Relaxed structures from a DFT study of the fcc Ir(111) / 6.9 C atoms per nm² / fcc Ir(111) junction

They can include metastable forms and reference structures, such as a clean host or a free molecule. Learned potentials proposed many of the starting structures, and made any amorphous part.

The stack (C4Ir90), relaxed in r2SCAN under constraints:
94
Lattice="8.1564 0 0 -4.0782 7.0637 0 0 0 34" pbc="T T F"
Ir 0 1.57 6.5
Ir 2.719 1.57 6.5
Ir 5.438 1.57 6.5
Ir -1.359 3.924 6.5
Ir 1.359 3.924 6.5
Ir 4.078 3.924 6.5
Ir -2.719 6.279 6.5
Ir 0 6.279 6.5
Ir 2.719 6.279 6.5
Ir 1.359 0.785 8.72
Ir 4.078 0.785 8.72
Ir 6.797 0.785 8.72
Ir 0 3.139 8.72
Ir 2.719 3.139 8.72
Ir 5.438 3.139 8.72
Ir -1.359 5.494 8.72
Ir 1.359 5.494 8.72
Ir 4.078 5.494 8.72
Ir 1.357 2.353 10.923
Ir 4.079 2.356 10.923
Ir 6.792 2.355 10.923
Ir -0.003 4.71 10.923
Ir 2.721 4.709 10.922
Ir 5.436 4.708 10.916
Ir -1.36 7.06 10.923
Ir 1.358 7.063 10.896
Ir 4.077 7.059 10.923
Ir -0.003 1.568 13.121
Ir 2.715 1.568 13.122
Ir 5.434 1.563 13.143
Ir -1.354 3.918 13.141
Ir 1.357 3.922 13.122
Ir 4.068 3.918 13.14
Ir -2.722 6.287 13.141
Ir 0.002 6.28 13.144
Ir 2.712 6.279 13.143
Ir 1.358 0.754 15.386
Ir 4.115 0.762 15.38
Ir 6.757 0.761 15.38
Ir 5.436 3.135 15.382
Ir -0.027 3.153 15.386
Ir 2.745 3.154 15.386
Ir -1.357 5.495 15.382
Ir 1.358 5.537 15.38
Ir 4.074 5.495 15.382
C -0.081 1.523 16.754
C 2.794 1.524 16.754
C 1.357 4.012 16.754
C -2.719 4.709 16.754
Ir 1.357 0.754 18.121
Ir 4.114 0.762 18.127
Ir 6.756 0.762 18.127
Ir 5.436 3.135 18.125
Ir -0.028 3.153 18.121
Ir 2.745 3.154 18.121
Ir -1.357 5.495 18.125
Ir 1.358 5.537 18.127
Ir 4.074 5.495 18.125
Ir -0.003 1.568 20.386
Ir 2.715 1.569 20.385
Ir 5.434 1.563 20.364
Ir -1.355 3.918 20.366
Ir 1.356 3.922 20.385
Ir 4.068 3.919 20.367
Ir -2.722 6.287 20.366
Ir 0.001 6.28 20.363
Ir 2.711 6.279 20.364
Ir 5.435 0 22.611
Ir 1.356 2.354 22.584
Ir 4.078 2.357 22.585
Ir 6.791 2.356 22.584
Ir -0.004 4.711 22.584
Ir 2.72 4.709 22.585
Ir 5.435 4.709 22.591
Ir -1.361 7.06 22.584
Ir 4.076 7.06 22.584
Ir 1.358 0.786 24.787
Ir 4.077 0.786 24.787
Ir 6.796 0.786 24.787
Ir -0.001 3.14 24.787
Ir 2.718 3.14 24.787
Ir 5.437 3.14 24.787
Ir -1.361 5.495 24.787
Ir 1.358 5.495 24.787
Ir 4.077 5.495 24.787
Ir -0.001 1.57 27.007
Ir 2.718 1.57 27.007
Ir 5.437 1.57 27.007
Ir -1.361 3.925 27.007
Ir 1.358 3.925 27.007
Ir 4.077 3.925 27.007
Ir -2.72 6.28 27.007
Ir -0.001 6.28 27.007
Ir 2.718 6.28 27.007

The stack (C4Ir90), relaxed in r2SCAN under constraints:
94
Lattice="8.1564 0 0 -4.0782 7.0637 0 0 0 34" pbc="T T F"
Ir 0 1.57 6.5
Ir 2.719 1.57 6.5
Ir 5.438 1.57 6.5
Ir -1.359 3.924 6.5
Ir 1.359 3.924 6.5
Ir 4.078 3.924 6.5
Ir -2.719 6.279 6.5
Ir 0 6.279 6.5
Ir 2.719 6.279 6.5
Ir 1.359 0.785 8.72
Ir 4.078 0.785 8.72
Ir 6.797 0.785 8.72
Ir 0 3.139 8.72
Ir 2.719 3.139 8.72
Ir 5.438 3.139 8.72
Ir -1.359 5.494 8.72
Ir 1.359 5.494 8.72
Ir 4.078 5.494 8.72
Ir 2.717 0 10.92
Ir 5.439 0.001 10.916
Ir 1.36 2.355 10.921
Ir 4.077 2.351 10.92
Ir 6.794 2.352 10.919
Ir 0.001 4.708 10.919
Ir 2.716 4.709 10.915
Ir 5.436 4.71 10.92
Ir 4.078 7.061 10.915
Ir -0.002 1.569 13.105
Ir -1.362 3.923 13.119
Ir 4.077 3.923 13.104
Ir -0.002 6.277 13.104
Ir 2.717 1.568 13.159
Ir 5.438 1.568 13.16
Ir 1.355 3.924 13.16
Ir -2.721 6.274 13.16
Ir 2.717 6.278 13.151
Ir 1.382 0.762 15.379
Ir 4.087 0.814 15.38
Ir 6.779 0.757 15.384
Ir 0.034 3.14 15.385
Ir 2.688 3.13 15.381
Ir 5.421 3.11 15.385
Ir -1.376 5.522 15.385
Ir 1.393 5.492 15.382
Ir 4.065 5.523 15.382
C 0.011 1.475 16.75
C -1.36 3.922 16.75
C 3.989 3.962 16.75
C 0.076 6.334 16.75
Ir 1.382 0.762 18.121
Ir 4.087 0.814 18.121
Ir 6.779 0.757 18.116
Ir 0.034 3.14 18.115
Ir 2.688 3.13 18.119
Ir 5.421 3.11 18.115
Ir -1.376 5.522 18.115
Ir 1.393 5.492 18.118
Ir 4.065 5.523 18.118
Ir 2.716 1.568 20.341
Ir 5.437 1.568 20.34
Ir 1.355 3.924 20.34
Ir -2.722 6.274 20.34
Ir 2.717 6.278 20.349
Ir -0.003 1.569 20.395
Ir -1.362 3.923 20.381
Ir 4.077 3.923 20.396
Ir -0.003 6.277 20.396
Ir 2.716 0 22.58
Ir 5.438 0.001 22.584
Ir 1.359 2.355 22.579
Ir 4.076 2.351 22.58
Ir 6.793 2.352 22.581
Ir 0 4.708 22.581
Ir 2.715 4.709 22.585
Ir 5.435 4.71 22.58
Ir 4.078 7.061 22.585
Ir 1.358 0.785 24.78
Ir 4.077 0.785 24.78
Ir 6.796 0.785 24.78
Ir -0.001 3.139 24.78
Ir 2.718 3.139 24.78
Ir 5.436 3.139 24.78
Ir -1.361 5.494 24.78
Ir 1.358 5.494 24.78
Ir 4.077 5.494 24.78
Ir -0.001 1.57 27
Ir 2.718 1.57 27
Ir 5.436 1.57 27
Ir -1.361 3.924 27
Ir 1.358 3.924 27
Ir 4.077 3.924 27
Ir -2.72 6.279 27
Ir -0.001 6.279 27
Ir 2.718 6.279 27

The stack (C4Ir90), relaxed in r2SCAN under constraints:
94
Lattice="8.1564 0 0 -4.0782 7.0637 0 0 0 34" pbc="T T F"
Ir 0 1.57 6.5
Ir 2.719 1.57 6.5
Ir 5.438 1.57 6.5
Ir -1.359 3.924 6.5
Ir 1.359 3.924 6.5
Ir 4.078 3.924 6.5
Ir -2.719 6.279 6.5
Ir 0 6.279 6.5
Ir 2.719 6.279 6.5
Ir 1.359 0.785 8.72
Ir 4.078 0.785 8.72
Ir 6.797 0.785 8.72
Ir 0 3.139 8.72
Ir 2.719 3.139 8.72
Ir 5.438 3.139 8.72
Ir -1.359 5.494 8.72
Ir 1.359 5.494 8.72
Ir 4.078 5.494 8.72
Ir 0 -0.001 10.9
Ir -1.36 2.355 10.927
Ir 1.354 2.357 10.927
Ir 4.083 2.357 10.927
Ir -2.718 4.707 10.927
Ir -0.002 4.707 10.928
Ir 2.718 4.709 10.901
Ir -1.36 7.057 10.927
Ir 1.36 7.062 10.901
Ir 0.007 1.559 13.147
Ir 2.718 1.568 13.118
Ir 5.428 1.56 13.147
Ir -1.36 3.923 13.122
Ir 1.369 3.92 13.147
Ir 4.066 3.92 13.148
Ir -2.724 6.289 13.147
Ir 0.002 6.288 13.147
Ir 2.718 6.277 13.109
Ir 6.798 0.75 15.378
Ir 1.343 0.774 15.378
Ir 4.095 0.775 15.379
Ir 0.022 3.126 15.397
Ir 5.414 3.125 15.395
Ir 2.72 3.157 15.379
Ir -1.359 5.518 15.396
Ir 1.391 5.511 15.379
Ir 4.049 5.51 15.378
C 2.719 1.568 16.709
C 6.8 2.267 16.783
C 0.081 4.754 16.783
C 5.365 4.753 16.783
Ir 6.801 0.735 18.129
Ir 1.363 0.784 18.123
Ir 4.081 0.784 18.125
Ir 0.033 3.122 18.129
Ir 2.722 3.137 18.125
Ir 5.411 3.121 18.128
Ir -1.355 5.526 18.129
Ir 1.406 5.518 18.129
Ir 4.04 5.517 18.129
Ir -1.353 2.355 20.39
Ir 1.359 2.358 20.367
Ir 4.09 2.357 20.368
Ir -2.712 4.708 20.39
Ir 0.006 4.709 20.391
Ir 2.726 4.711 20.365
Ir -4.074 7.062 20.364
Ir -1.353 7.056 20.367
Ir 1.368 7.063 20.365
Ir 0.008 1.566 22.587
Ir 2.724 1.568 22.594
Ir 5.44 1.568 22.588
Ir -1.353 3.923 22.589
Ir 1.369 3.921 22.588
Ir 4.081 3.921 22.588
Ir -2.714 6.28 22.587
Ir 0.006 6.282 22.588
Ir 2.725 6.278 22.608
Ir 1.364 0.783 24.79
Ir 4.083 0.783 24.79
Ir 6.802 0.783 24.79
Ir 0.005 3.137 24.79
Ir 2.724 3.137 24.79
Ir 5.443 3.137 24.79
Ir -1.354 5.492 24.79
Ir 1.364 5.492 24.79
Ir 4.083 5.492 24.79
Ir -1.354 2.352 27.01
Ir 1.364 2.352 27.01
Ir 4.083 2.352 27.01
Ir -2.714 4.707 27.01
Ir 0.005 4.707 27.01
Ir 2.724 4.707 27.01
Ir -4.073 7.062 27.01
Ir -1.354 7.062 27.01
Ir 1.364 7.062 27.01

The stack (C4Ir90), relaxed in r2SCAN under constraints:
94
Lattice="8.1564 0 0 -4.0782 7.0637 0 0 0 34" pbc="T T F"
Ir 0 1.57 6.5
Ir 2.719 1.57 6.5
Ir 5.438 1.57 6.5
Ir -1.359 3.924 6.5
Ir 1.359 3.924 6.5
Ir 4.078 3.924 6.5
Ir -2.719 6.279 6.5
Ir 0 6.279 6.5
Ir 2.719 6.279 6.5
Ir 1.359 0.785 8.72
Ir 4.078 0.785 8.72
Ir 6.797 0.785 8.72
Ir 0 3.139 8.72
Ir 2.719 3.139 8.72
Ir 5.438 3.139 8.72
Ir -1.359 5.494 8.72
Ir 1.359 5.494 8.72
Ir 4.078 5.494 8.72
Ir 1.357 2.353 10.921
Ir 4.079 2.356 10.922
Ir 6.792 2.355 10.922
Ir -0.003 4.711 10.923
Ir 2.721 4.709 10.922
Ir 5.437 4.709 10.916
Ir -1.36 7.06 10.923
Ir 1.358 7.063 10.902
Ir 4.076 7.059 10.922
Ir -0.002 1.568 13.119
Ir 2.716 1.569 13.12
Ir 5.435 1.566 13.145
Ir -1.355 3.919 13.143
Ir 1.357 3.922 13.12
Ir 4.071 3.92 13.142
Ir -2.721 6.285 13.143
Ir 0 6.279 13.146
Ir 2.714 6.278 13.145
Ir 1.359 0.751 15.381
Ir 4.12 0.76 15.381
Ir 6.754 0.759 15.38
Ir 5.438 3.14 15.385
Ir -0.029 3.155 15.381
Ir 2.749 3.156 15.382
Ir -1.36 5.493 15.386
Ir 1.359 5.542 15.381
Ir 4.079 5.493 15.385
C -0.078 1.524 16.727
C 2.795 1.525 16.727
C 1.359 4.011 16.727
C -2.716 4.709 16.8
Ir 1.362 0.759 18.113
Ir 4.11 0.767 18.132
Ir 6.768 0.766 18.131
Ir 5.44 3.12 18.131
Ir -0.019 3.152 18.113
Ir 2.745 3.153 18.115
Ir -1.34 5.503 18.132
Ir 1.362 5.528 18.132
Ir 4.064 5.503 18.131
Ir 5.442 0 20.401
Ir 1.363 2.354 20.387
Ir 4.094 2.357 20.362
Ir 6.79 2.357 20.362
Ir -2.715 4.709 20.391
Ir -0.004 4.718 20.362
Ir 2.731 4.718 20.362
Ir -1.351 7.052 20.362
Ir 4.079 7.053 20.362
Ir 0.005 1.57 22.582
Ir 2.722 1.57 22.583
Ir 5.442 1.568 22.609
Ir -1.35 3.92 22.582
Ir 1.364 3.922 22.583
Ir 4.077 3.921 22.583
Ir -2.715 6.284 22.582
Ir 0.004 6.278 22.609
Ir 2.722 6.279 22.609
Ir 1.363 0.784 24.79
Ir 4.082 0.784 24.79
Ir 6.8 0.784 24.79
Ir 0.003 3.138 24.79
Ir 2.722 3.138 24.79
Ir 5.441 3.138 24.79
Ir -1.356 5.493 24.79
Ir 1.363 5.493 24.79
Ir 4.082 5.493 24.79
Ir -1.356 2.353 27.009
Ir 1.363 2.353 27.009
Ir 4.082 2.353 27.009
Ir -2.715 4.708 27.009
Ir 0.003 4.708 27.009
Ir 2.722 4.708 27.009
Ir -4.075 7.062 27.009
Ir -1.356 7.062 27.009
Ir 1.363 7.062 27.009

The stack (C4Ir90), relaxed in r2SCAN under constraints:
94
Lattice="8.1564 0 0 -4.0782 7.0637 0 0 0 34" pbc="T T F"
Ir 0 1.57 6.5
Ir 2.719 1.57 6.5
Ir 5.438 1.57 6.5
Ir -1.359 3.924 6.5
Ir 1.359 3.924 6.5
Ir 4.078 3.924 6.5
Ir -2.719 6.279 6.5
Ir 0 6.279 6.5
Ir 2.719 6.279 6.5
Ir 1.359 0.785 8.72
Ir 4.078 0.785 8.72
Ir 6.797 0.785 8.72
Ir 0 3.139 8.72
Ir 2.719 3.139 8.72
Ir 5.438 3.139 8.72
Ir -1.359 5.494 8.72
Ir 1.359 5.494 8.72
Ir 4.078 5.494 8.72
Ir -0.001 0.002 10.924
Ir 2.717 0.001 10.922
Ir -1.356 2.355 10.923
Ir 1.357 2.353 10.92
Ir 4.073 2.356 10.919
Ir -2.719 4.708 10.894
Ir -0.001 4.707 10.923
Ir 2.718 4.704 10.923
Ir 1.355 7.061 10.921
Ir 2.724 1.564 13.141
Ir 5.436 1.569 13.11
Ir -1.37 3.926 13.145
Ir 1.357 3.93 13.137
Ir 4.082 3.927 13.146
Ir -2.723 6.274 13.111
Ir 2.718 6.276 13.124
Ir -0.012 1.564 13.152
Ir -0.002 6.278 13.161
Ir 1.37 0.793 15.383
Ir 4.059 0.774 15.384
Ir 6.797 0.796 15.387
Ir 2.732 3.142 15.385
Ir -0.016 3.153 15.389
Ir 5.429 3.157 15.375
Ir 4.076 5.448 15.385
Ir -1.312 5.467 15.385
Ir 1.32 5.476 15.387
C 5.367 1.618 16.754
C 1.363 2.425 16.754
C -2.642 6.236 16.754
C 2.661 6.226 16.754
Ir 1.369 0.793 18.125
Ir 4.059 0.773 18.124
Ir 6.797 0.795 18.121
Ir 2.732 3.141 18.124
Ir -0.017 3.153 18.119
Ir 5.428 3.157 18.134
Ir 4.076 5.448 18.123
Ir -1.312 5.466 18.124
Ir 1.319 5.476 18.121
Ir -0.003 6.278 20.347
Ir -0.013 1.563 20.356
Ir 2.723 1.563 20.368
Ir 5.435 1.568 20.398
Ir -1.371 3.925 20.363
Ir 1.356 3.93 20.372
Ir 4.081 3.926 20.363
Ir -2.724 6.273 20.397
Ir 2.717 6.275 20.384
Ir 2.716 0 22.586
Ir 8.154 0.001 22.584
Ir -1.357 2.355 22.585
Ir 1.356 2.352 22.589
Ir 4.072 2.355 22.589
Ir -0.003 4.706 22.585
Ir 2.716 4.703 22.585
Ir 5.437 4.708 22.614
Ir 1.354 7.061 22.587
Ir 1.358 0.784 24.788
Ir 4.077 0.784 24.788
Ir 6.795 0.784 24.788
Ir -0.002 3.139 24.788
Ir 2.717 3.139 24.788
Ir 5.436 3.139 24.788
Ir -1.361 5.493 24.788
Ir 1.358 5.493 24.788
Ir 4.077 5.493 24.788
Ir -0.002 1.569 27.008
Ir 2.717 1.569 27.008
Ir 5.436 1.569 27.008
Ir -1.361 3.924 27.008
Ir 1.358 3.924 27.008
Ir 4.077 3.924 27.008
Ir -2.72 6.278 27.008
Ir -0.002 6.278 27.008
Ir 2.717 6.278 27.008

The stack (C4Ir90), relaxed in r2SCAN under constraints:
94
Lattice="8.1564 0 0 -4.0782 7.0637 0 0 0 34" pbc="T T F"
Ir 0 1.57 6.5
Ir 2.719 1.57 6.5
Ir 5.438 1.57 6.5
Ir -1.359 3.924 6.5
Ir 1.359 3.924 6.5
Ir 4.078 3.924 6.5
Ir -2.719 6.279 6.5
Ir 0 6.279 6.5
Ir 2.719 6.279 6.5
Ir 1.359 0.785 8.72
Ir 4.078 0.785 8.72
Ir 6.797 0.785 8.72
Ir 0 3.139 8.72
Ir 2.719 3.139 8.72
Ir 5.438 3.139 8.72
Ir -1.359 5.494 8.72
Ir 1.359 5.494 8.72
Ir 4.078 5.494 8.72
Ir 8.153 0 10.898
Ir 4.075 2.347 10.929
Ir 1.356 2.353 10.898
Ir 6.794 2.353 10.898
Ir -2.717 4.711 10.929
Ir -0.004 4.708 10.928
Ir 2.71 4.711 10.929
Ir -1.363 7.062 10.928
Ir 1.355 7.062 10.929
Ir -0.006 1.568 13.104
Ir 2.707 1.58 13.148
Ir 5.434 1.579 13.147
Ir -1.376 3.913 13.148
Ir 1.361 3.912 13.148
Ir 4.071 3.922 13.125
Ir -2.739 6.273 13.148
Ir -0.006 6.277 13.12
Ir 2.724 6.274 13.147
Ir 1.317 0.803 15.38
Ir 4.07 0.812 15.394
Ir 6.824 0.803 15.379
Ir -0.009 3.098 15.38
Ir 2.699 3.131 15.385
Ir 5.441 3.131 15.384
Ir -1.395 5.476 15.396
Ir 1.376 5.478 15.394
Ir 4.07 5.505 15.384
C 2.636 0.044 16.759
C 5.511 0.045 16.758
C 4.07 3.922 16.758
C -0.006 4.619 16.758
Ir 1.319 0.804 18.137
Ir 4.073 0.813 18.122
Ir 6.826 0.804 18.137
Ir -0.006 3.099 18.137
Ir 2.701 3.131 18.133
Ir 5.443 3.132 18.132
Ir -1.392 5.477 18.122
Ir 1.379 5.478 18.122
Ir 4.072 5.506 18.132
Ir -0.006 1.568 20.413
Ir 2.708 1.58 20.369
Ir 5.435 1.58 20.369
Ir -1.375 3.913 20.369
Ir 1.361 3.913 20.368
Ir 4.072 3.923 20.392
Ir -2.738 6.274 20.369
Ir -0.006 6.277 20.396
Ir 2.724 6.274 20.369
Ir 8.152 0.001 22.618
Ir 4.074 2.348 22.587
Ir 1.355 2.354 22.618
Ir 6.794 2.353 22.618
Ir -2.718 4.711 22.588
Ir -0.005 4.709 22.589
Ir 2.709 4.712 22.587
Ir -1.363 7.062 22.589
Ir 1.354 7.062 22.588
Ir 1.358 0.785 24.797
Ir 4.077 0.785 24.797
Ir 6.795 0.785 24.797
Ir -0.002 3.14 24.797
Ir 2.717 3.14 24.797
Ir 5.436 3.14 24.797
Ir -1.361 5.494 24.797
Ir 1.358 5.494 24.797
Ir 4.077 5.494 24.797
Ir -0.002 1.57 27.016
Ir 2.717 1.57 27.016
Ir 5.436 1.57 27.016
Ir -1.361 3.924 27.016
Ir 1.358 3.924 27.016
Ir 4.077 3.924 27.016
Ir -2.72 6.279 27.016
Ir -0.002 6.279 27.016
Ir 2.717 6.279 27.016

The stack (C4Ir90), relaxed in r2SCAN under constraints:
94
Lattice="8.1564 0 0 -4.0782 7.0637 0 0 0 34" pbc="T T F"
Ir 0 1.57 6.5
Ir 2.719 1.57 6.5
Ir 5.438 1.57 6.5
Ir -1.359 3.924 6.5
Ir 1.359 3.924 6.5
Ir 4.078 3.924 6.5
Ir -2.719 6.279 6.5
Ir 0 6.279 6.5
Ir 2.719 6.279 6.5
Ir 1.359 0.785 8.72
Ir 4.078 0.785 8.72
Ir 6.797 0.785 8.72
Ir 0 3.139 8.72
Ir 2.719 3.139 8.72
Ir 5.438 3.139 8.72
Ir -1.359 5.494 8.72
Ir 1.359 5.494 8.72
Ir 4.078 5.494 8.72
Ir 2.721 0.001 10.927
Ir 5.435 0.002 10.897
Ir 1.361 2.353 10.925
Ir 4.078 2.355 10.926
Ir 6.791 2.357 10.928
Ir -0.003 4.711 10.896
Ir 2.722 4.709 10.924
Ir 5.437 4.706 10.923
Ir 4.078 7.06 10.924
Ir -0.003 1.571 13.126
Ir 5.442 1.56 13.144
Ir -1.348 3.922 13.144
Ir 1.353 3.924 13.116
Ir 4.071 3.928 13.131
Ir -2.721 6.286 13.141
Ir 0.007 6.27 13.127
Ir 2.708 1.564 13.152
Ir 2.712 6.281 13.15
Ir 4.063 0.747 15.387
Ir 1.373 0.764 15.387
Ir 6.782 0.751 15.385
Ir -0.017 3.146 15.385
Ir 2.721 3.142 15.388
Ir 5.457 3.135 15.393
Ir -1.351 5.523 15.383
Ir 1.362 5.543 15.378
Ir 4.065 5.513 15.388
C -0.01 1.489 16.757
C 4.084 2.28 16.757
C 1.35 4.015 16.757
C -2.712 4.791 16.757
Ir 4.063 0.746 18.126
Ir 1.373 0.763 18.126
Ir 6.782 0.751 18.129
Ir -0.018 3.145 18.129
Ir 2.721 3.142 18.127
Ir 5.457 3.135 18.121
Ir -1.351 5.522 18.131
Ir 1.362 5.543 18.136
Ir 4.064 5.511 18.127
Ir -0.004 1.57 20.388
Ir 2.707 1.564 20.361
Ir 5.441 1.559 20.37
Ir -1.349 3.921 20.37
Ir 1.352 3.923 20.398
Ir 4.07 3.928 20.383
Ir -2.722 6.286 20.373
Ir 0.006 6.27 20.386
Ir 2.711 6.28 20.364
Ir 2.719 0.001 22.587
Ir 5.434 0.001 22.617
Ir 1.359 2.353 22.589
Ir 4.076 2.355 22.588
Ir 6.789 2.357 22.585
Ir -0.005 4.71 22.618
Ir 2.72 4.709 22.59
Ir 5.436 4.706 22.59
Ir 4.076 7.06 22.59
Ir 1.357 0.785 24.794
Ir 4.076 0.785 24.794
Ir 6.795 0.785 24.794
Ir -0.002 3.14 24.794
Ir 2.716 3.14 24.794
Ir 5.435 3.14 24.794
Ir -1.362 5.494 24.794
Ir 1.357 5.494 24.794
Ir 4.076 5.494 24.794
Ir -0.002 1.57 27.014
Ir 2.716 1.57 27.014
Ir 5.435 1.57 27.014
Ir -1.362 3.925 27.014
Ir 1.357 3.925 27.014
Ir 4.076 3.925 27.014
Ir -2.721 6.279 27.014
Ir -0.002 6.279 27.014
Ir 2.716 6.279 27.014

The stack (C4Ir90), relaxed in r2SCAN under constraints:
94
Lattice="8.1564 0 0 -4.0782 7.0637 0 0 0 34" pbc="T T F"
Ir 0 1.57 6.5
Ir 2.719 1.57 6.5
Ir 5.438 1.57 6.5
Ir -1.359 3.924 6.5
Ir 1.359 3.924 6.5
Ir 4.078 3.924 6.5
Ir -2.719 6.279 6.5
Ir 0 6.279 6.5
Ir 2.719 6.279 6.5
Ir 1.359 0.785 8.72
Ir 4.078 0.785 8.72
Ir 6.797 0.785 8.72
Ir 0 3.139 8.72
Ir 2.719 3.139 8.72
Ir 5.438 3.139 8.72
Ir -1.359 5.494 8.72
Ir 1.359 5.494 8.72
Ir 4.078 5.494 8.72
Ir 2.722 0.002 10.928
Ir 1.361 2.356 10.901
Ir 4.077 2.351 10.924
Ir 6.796 2.354 10.927
Ir 0 4.709 10.902
Ir 2.715 4.708 10.931
Ir 5.436 4.703 10.927
Ir 1.357 7.061 10.928
Ir 4.073 7.063 10.899
Ir 0.005 1.56 13.132
Ir 2.707 1.566 13.148
Ir 5.443 1.571 13.134
Ir -1.363 3.92 13.142
Ir 1.353 3.915 13.129
Ir -2.723 6.278 13.113
Ir -0.008 6.275 13.135
Ir 2.728 6.276 13.144
Ir 4.076 3.93 13.154
Ir 1.341 0.824 15.368
Ir 4.061 0.783 15.392
Ir 6.816 0.805 15.387
Ir -0.012 3.102 15.386
Ir 2.716 3.14 15.388
Ir 5.44 3.139 15.393
Ir -1.37 5.481 15.381
Ir 1.389 5.469 15.396
Ir 4.05 5.479 15.374
C -2.785 6.315 16.704
C 5.513 0.022 16.783
C 4.076 2.433 16.797
C -0.001 4.622 16.791
Ir 1.36 0.792 18.111
Ir 4.07 0.784 18.124
Ir 6.841 0.807 18.129
Ir 0.007 3.074 18.129
Ir 5.467 3.149 18.137
Ir 2.709 3.154 18.144
Ir -1.368 5.486 18.132
Ir 1.412 5.469 18.13
Ir 4.083 5.483 18.118
Ir 2.735 0.001 20.358
Ir -1.35 2.349 20.354
Ir 4.088 2.349 20.406
Ir 1.372 2.355 20.366
Ir -2.709 4.696 20.37
Ir 0.014 4.704 20.401
Ir 2.726 4.702 20.364
Ir -4.073 7.062 20.374
Ir 1.37 7.057 20.39
Ir 0.011 1.562 22.59
Ir 2.724 1.56 22.589
Ir 5.45 1.565 22.592
Ir -1.351 3.918 22.591
Ir 1.367 3.917 22.612
Ir 4.088 3.922 22.593
Ir -2.708 6.272 22.593
Ir 0.007 6.274 22.588
Ir 2.732 6.27 22.589
Ir 1.367 0.776 24.792
Ir 4.086 0.776 24.792
Ir 6.805 0.776 24.792
Ir 0.008 3.131 24.792
Ir 2.727 3.131 24.792
Ir 5.446 3.131 24.792
Ir -1.351 5.485 24.792
Ir 1.367 5.485 24.792
Ir 4.086 5.485 24.792
Ir -1.351 2.346 27.012
Ir 1.367 2.346 27.012
Ir 4.086 2.346 27.012
Ir -2.711 4.701 27.012
Ir 0.008 4.701 27.012
Ir 2.727 4.701 27.012
Ir -4.07 7.055 27.012
Ir -1.351 7.055 27.012
Ir 1.367 7.055 27.012

The stack (C4Ir90), relaxed in r2SCAN under constraints:
94
Lattice="8.1564 0 0 -4.0782 7.0637 0 0 0 34" pbc="T T F"
Ir 0 1.57 6.5
Ir 2.719 1.57 6.5
Ir 5.438 1.57 6.5
Ir -1.359 3.924 6.5
Ir 1.359 3.924 6.5
Ir 4.078 3.924 6.5
Ir -2.719 6.279 6.5
Ir 0 6.279 6.5
Ir 2.719 6.279 6.5
Ir 1.359 0.785 8.72
Ir 4.078 0.785 8.72
Ir 6.797 0.785 8.72
Ir 0 3.139 8.72
Ir 2.719 3.139 8.72
Ir 5.438 3.139 8.72
Ir -1.359 5.494 8.72
Ir 1.359 5.494 8.72
Ir 4.078 5.494 8.72
Ir 2.723 0.001 10.924
Ir 8.151 0.002 10.919
Ir 6.795 2.35 10.924
Ir 1.36 2.354 10.899
Ir 4.077 2.352 10.922
Ir -0.001 4.712 10.924
Ir 2.718 4.71 10.922
Ir 5.433 4.707 10.92
Ir 1.357 7.062 10.919
Ir 0.002 1.571 13.148
Ir 2.71 1.57 13.147
Ir 5.435 1.575 13.138
Ir -1.36 3.922 13.122
Ir 1.355 3.92 13.111
Ir -2.72 6.278 13.107
Ir 2.724 6.274 13.143
Ir 4.076 3.924 13.159
Ir -0.01 6.275 13.155
Ir 1.352 0.81 15.37
Ir 4.071 0.798 15.402
Ir 6.804 0.785 15.395
Ir -0.004 3.091 15.382
Ir 2.772 3.11 15.384
Ir 5.396 3.122 15.384
Ir -1.355 5.509 15.388
Ir 1.37 5.506 15.381
Ir 4.054 5.482 15.376
C -1.416 3.876 16.729
C 1.436 3.889 16.722
C -2.786 6.328 16.715
C 5.439 0.083 16.807
Ir 1.36 0.794 18.125
Ir 4.053 0.825 18.145
Ir 6.824 0.807 18.139
Ir 0.007 3.107 18.116
Ir 2.758 3.136 18.126
Ir 5.41 3.138 18.125
Ir -1.35 5.513 18.12
Ir 1.375 5.502 18.132
Ir 4.078 5.497 18.119
Ir -0.005 0.009 20.359
Ir 2.727 0.013 20.364
Ir 5.44 0.008 20.4
Ir 4.084 2.35 20.38
Ir 6.794 2.35 20.368
Ir 1.37 2.36 20.383
Ir 0.007 4.718 20.377
Ir 2.724 4.715 20.37
Ir 5.433 4.71 20.378
Ir 0.002 1.577 22.582
Ir 2.717 1.573 22.612
Ir 5.44 1.578 22.614
Ir -1.356 3.929 22.584
Ir 1.359 3.928 22.61
Ir 4.079 3.929 22.585
Ir -2.716 6.282 22.588
Ir -0.003 6.28 22.585
Ir 2.725 6.281 22.586
Ir 1.36 0.788 24.792
Ir 4.078 0.788 24.792
Ir 6.797 0.788 24.792
Ir 0 3.143 24.792
Ir 2.719 3.143 24.792
Ir 5.438 3.143 24.792
Ir -1.359 5.497 24.792
Ir 1.36 5.497 24.792
Ir 4.078 5.497 24.792
Ir 0 0.003 27.012
Ir 2.719 0.003 27.012
Ir 5.438 0.003 27.012
Ir -1.359 2.358 27.012
Ir 1.36 2.358 27.012
Ir 4.078 2.358 27.012
Ir -2.719 4.712 27.012
Ir 0 4.712 27.012
Ir 2.719 4.712 27.012
